Relaxed structures: R-3m CdCN2(11-20) on F-43m CdTe(110)

3 cells of CdCN2(11-20) on 3 of CdTe(110), with [2-201] along [001]; the film is strained by +4.6% and −3.2% in the plane and −0.5% along its normal. The learned potential PET-MAD placed the film on the substrate, for up to three pairs of terminations. DFT then relaxed up to 6 Å on each side of the interface, with the rest of the substrate held and the rest of the film rigid, and the same atoms of each slab alone.

The interface (33 C, 63 Cd, 66 N and 30 Te atoms), relaxed in r2SCAN+rVV10:
192
Lattice="0 6.5269 0 -13.8457 0 0 0 0 56" pbc="T T F"
Te -9.233 5.041 7.598
Te -4.618 5.041 7.598
Te -0.002 5.041 7.598
Cd -11.542 3.733 8.405
Cd -6.927 3.733 8.405
Cd -2.311 3.733 8.405
Cd -9.231 6.459 10.019
Cd -4.616 6.459 10.019
Cd -0.001 6.459 10.019
Te -11.541 1.579 10.147
Te -6.926 1.579 10.147
Te -2.31 1.579 10.147
Cd -11.538 3.264 12.409
Cd -6.923 3.264 12.409
Cd -2.308 3.264 12.409
Te -9.23 4.895 12.409
Te -4.615 4.895 12.409
Te 0 4.895 12.409
Cd -9.23 0 14.717
Cd -4.615 0 14.717
Cd 0 0 14.717
Te -11.538 1.632 14.717
Te -6.923 1.632 14.717
Te -2.308 1.632 14.717
Cd -11.538 3.264 17.024
Cd -6.923 3.264 17.024
Cd -2.308 3.264 17.024
Te -9.23 4.895 17.024
Te -4.615 4.895 17.024
Te 0 4.895 17.024
Cd -9.23 0 19.332
Cd -4.615 0 19.332
Cd 0 0 19.332
Te -11.538 1.632 19.332
Te -6.923 1.632 19.332
Te -2.308 1.632 19.332
Cd -11.538 3.264 21.64
Cd -6.923 3.264 21.64
Cd -2.308 3.264 21.64
Te -9.23 4.895 21.64
Te -4.615 4.895 21.64
Te 0 4.895 21.64
Cd -9.23 0 23.947
Cd -4.615 0 23.947
Cd 0 0 23.947
Te -11.538 1.632 23.947
Te -6.923 1.632 23.947
Te -2.308 1.632 23.947
Cd -2.22 3.49 26.024
Te -9.297 4.677 26.108
Te -4.64 4.879 26.223
Cd -11.663 3.17 26.313
Cd -6.944 3.145 26.381
Te -13.783 5.082 26.379
Cd -4.285 0.309 28.219
Te -7.006 1.076 28.307
Cd -0.167 0.473 28.511
Te -2.264 2.327 28.541
Te -11.312 1.491 28.59
Cd -9.365 5.788 28.613
N -3.771 6.149 30.333
N -8.815 4.907 30.583
N -0.013 6.434 30.706
C -3.871 0.695 30.935
Cd -12.512 2.525 30.877
C -8.145 3.899 30.907
Cd -3.423 4 30.888
C -12.977 5.579 30.878
Cd -7.878 0.648 30.971
N -12.1 4.748 31.016
N -7.559 2.928 31.324
N -3.968 1.804 31.449
N -0.293 2.491 32.492
C -1.065 3.451 32.525
Cd -10.342 4.763 32.484
N -6.457 0.048 32.645
Cd -1.146 0.247 32.581
N -9.536 0.466 32.605
C -10.28 1.442 32.623
N -11.025 2.414 32.63
N -1.849 4.392 32.551
Cd -5.763 2.401 32.7
N -4.993 4.605 32.684
C -5.73 5.584 32.651
N -13.37 0.172 34.322
N -2.637 0.32 34.263
C -8.063 3.5 34.348
N -8.796 4.483 34.269
Cd -8.022 0.215 34.389
C -3.363 1.314 34.375
Cd -12.624 2.448 34.356
N -7.333 2.516 34.44
Cd -3.395 4.581 34.364
N -11.907 4.725 34.37
C -12.639 5.709 34.35
N -4.075 2.295 34.493
N -6.413 0.162 36.101
Cd -1.098 0.242 36.102
N -9.627 0.325 36.104
C -10.327 1.331 36.102
N -11.028 2.337 36.101
Cd -5.713 2.418 36.102
N -0.397 2.5 36.104
C -1.097 3.506 36.102
N -1.798 4.513 36.101
Cd -10.329 4.593 36.102
N -5.012 4.676 36.104
C -5.712 5.682 36.102
N -13.336 0.162 37.859
Cd -8.021 0.242 37.86
N -2.705 0.325 37.862
C -3.405 1.331 37.86
N -4.105 2.337 37.859
Cd -12.636 2.418 37.86
N -7.32 2.5 37.862
C -8.02 3.506 37.86
N -8.72 4.513 37.859
Cd -3.406 4.593 37.86
N -11.935 4.676 37.862
C -12.635 5.682 37.86
N -6.413 0.162 39.616
Cd -1.098 0.242 39.618
N -9.627 0.325 39.62
C -10.327 1.331 39.618
N -11.028 2.337 39.616
Cd -5.713 2.418 39.618
N -0.397 2.5 39.62
C -1.097 3.506 39.618
N -1.798 4.513 39.616
Cd -10.329 4.593 39.618
N -5.012 4.676 39.62
C -5.712 5.682 39.618
N -13.336 0.162 41.374
Cd -8.021 0.242 41.375
N -2.705 0.325 41.377
C -3.405 1.331 41.375
N -4.105 2.337 41.374
Cd -12.636 2.418 41.375
N -7.32 2.5 41.377
C -8.02 3.506 41.375
N -8.72 4.513 41.374
Cd -3.406 4.593 41.375
N -11.935 4.676 41.377
C -12.635 5.682 41.375
N -6.413 0.162 43.132
Cd -1.098 0.242 43.133
N -9.627 0.325 43.135
C -10.327 1.331 43.133
N -11.028 2.337 43.132
Cd -5.713 2.418 43.133
N -0.397 2.5 43.135
C -1.097 3.506 43.133
N -1.798 4.513 43.132
Cd -10.329 4.593 43.133
N -5.012 4.676 43.135
C -5.712 5.682 43.133
Cd -8.02 0.241 44.828
Cd -12.635 2.416 44.828
Cd -3.405 4.592 44.828
N -13.359 0.145 44.896
N -2.679 0.338 44.905
C -3.403 1.33 44.897
N -4.129 2.321 44.896
N -7.294 2.514 44.905
C -8.018 3.505 44.897
N -8.744 4.497 44.896
N -11.909 4.69 44.905
C -12.633 5.681 44.897
N -6.365 0.188 46.562
N -9.673 0.296 46.569
C -10.326 1.33 46.58
N -10.98 2.364 46.562
N -0.442 2.471 46.569
C -1.096 3.505 46.58
N -1.75 4.54 46.562
N -5.058 4.647 46.569
C -5.711 5.681 46.58
Cd -1.093 0.24 46.772
Cd -5.709 2.416 46.772
Cd -10.324 4.591 46.772
Cd -8.019 0.244 48.157
Cd -12.634 2.42 48.157
Cd -3.404 4.595 48.157
N -2.875 0.214 48.372
N -13.154 0.266 48.354
C -3.398 1.329 48.384
N -7.49 2.39 48.372
N -3.924 2.442 48.354
C -8.013 3.505 48.384
N -12.105 4.565 48.372
N -8.539 4.617 48.354
C -12.628 5.68 48.384

The strained slab of R-3m CdCN2(11-20) alone (33 C, 33 Cd and 66 N atoms), relaxed in r2SCAN+rVV10:
132
Lattice="0 6.5269 0 -13.8457 0 0 0 0 30.72" pbc="T T F"
C -3.404 1.336 6.622
C -8.019 3.512 6.622
C -12.634 5.688 6.622
N -2.886 0.22 6.657
N -13.152 0.276 6.657
N -7.502 2.396 6.657
N -3.922 2.452 6.657
N -12.117 4.571 6.657
N -8.537 4.627 6.657
Cd -8.019 0.248 6.778
Cd -12.634 2.424 6.778
Cd -3.404 4.599 6.778
Cd -1.097 0.247 8.25
Cd -5.712 2.423 8.25
Cd -10.327 4.599 8.25
N -6.398 0.173 8.397
N -9.639 0.322 8.397
C -10.327 1.335 8.395
N -11.014 2.349 8.397
N -0.409 2.498 8.397
C -1.096 3.51 8.395
N -1.783 4.523 8.397
N -5.024 4.673 8.397
C -5.712 5.687 8.395
N -13.365 0.147 10.084
Cd -8.019 0.247 10.144
N -2.675 0.348 10.086
C -3.405 1.335 10.088
N -4.135 2.323 10.084
Cd -12.635 2.423 10.144
N -7.29 2.523 10.085
C -8.02 3.511 10.088
N -8.75 4.499 10.084
Cd -3.404 4.598 10.144
N -11.905 4.699 10.085
C -12.635 5.687 10.088
N -6.412 0.166 11.843
Cd -1.097 0.246 11.844
N -9.626 0.328 11.846
C -10.326 1.335 11.844
N -11.027 2.341 11.843
Cd -5.712 2.422 11.844
N -0.396 2.504 11.846
C -1.096 3.51 11.844
N -1.796 4.517 11.843
Cd -10.327 4.597 11.844
N -5.011 4.679 11.846
C -5.711 5.686 11.844
N -13.335 0.166 13.601
Cd -8.02 0.246 13.602
N -2.703 0.328 13.604
C -3.403 1.335 13.602
N -4.104 2.341 13.601
Cd -12.635 2.422 13.602
N -7.319 2.504 13.604
C -8.019 3.51 13.602
N -8.719 4.517 13.601
Cd -3.405 4.597 13.602
N -11.934 4.679 13.604
C -12.634 5.686 13.602
N -6.412 0.166 15.358
Cd -1.097 0.246 15.36
N -9.626 0.328 15.362
C -10.326 1.335 15.36
N -11.027 2.341 15.358
Cd -5.712 2.422 15.36
N -0.396 2.504 15.362
C -1.096 3.51 15.36
N -1.796 4.517 15.358
Cd -10.327 4.597 15.36
N -5.011 4.679 15.362
C -5.711 5.686 15.36
N -13.335 0.166 17.116
Cd -8.02 0.246 17.117
N -2.703 0.328 17.119
C -3.403 1.335 17.117
N -4.104 2.341 17.116
Cd -12.635 2.422 17.117
N -7.319 2.504 17.119
C -8.019 3.51 17.117
N -8.719 4.517 17.116
Cd -3.405 4.597 17.117
N -11.934 4.679 17.119
C -12.634 5.686 17.117
N -6.412 0.166 18.874
Cd -1.097 0.246 18.875
N -9.626 0.328 18.877
C -10.326 1.335 18.875
N -11.027 2.341 18.874
Cd -5.712 2.422 18.875
N -0.396 2.504 18.877
C -1.096 3.51 18.875
N -1.796 4.517 18.874
Cd -10.327 4.597 18.875
N -5.011 4.679 18.877
C -5.711 5.686 18.875
N -13.358 0.149 20.638
Cd -8.018 0.244 20.57
N -2.678 0.342 20.647
C -3.402 1.333 20.639
N -4.128 2.325 20.638
Cd -12.634 2.42 20.57
N -7.293 2.518 20.647
C -8.017 3.509 20.639
N -8.743 4.5 20.638
Cd -3.403 4.596 20.57
N -11.908 4.693 20.647
C -12.632 5.685 20.639
N -6.364 0.192 22.304
N -9.672 0.299 22.311
C -10.325 1.333 22.322
N -10.979 2.368 22.304
N -0.441 2.475 22.311
C -1.095 3.509 22.322
N -1.748 4.543 22.304
N -5.056 4.651 22.311
C -5.71 5.685 22.322
Cd -1.092 0.244 22.514
Cd -5.707 2.419 22.514
Cd -10.323 4.595 22.514
Cd -8.018 0.248 23.899
Cd -12.633 2.423 23.899
Cd -3.402 4.599 23.899
N -2.874 0.218 24.114
N -13.153 0.27 24.096
C -3.397 1.333 24.126
N -7.489 2.393 24.114
N -3.922 2.446 24.096
C -8.012 3.508 24.126
N -12.104 4.569 24.114
N -8.538 4.621 24.096
C -12.627 5.684 24.126
